Relaxed crystal structures

MnPd3Pt4 (I4/mmm), relaxed in r2SCAN:
{"group": "I4/mmm", "cell": {"a": 3.891, "c": 15.857}, "sites": [["Mn", "2a", 0, 0, 0], ["Pd", "2b", 0, 0, 0.5], ["Pd", "4e", 0, 0, 0.2526], ["Pt", "8g", 0, 0.5, 0.1227]]}

MnPd5Sb (P4/mmm), relaxed in r2SCAN:
{"group": "P4/mmm", "cell": {"a": 3.999, "c": 7.294}, "sites": [["Mn", "1a", 0, 0, 0], ["Pd", "1c", 0.5, 0.5, 0], ["Pd", "4i", 0, 0.5, 0.2625], ["Sb", "1d", 0.5, 0.5, 0.5]]}
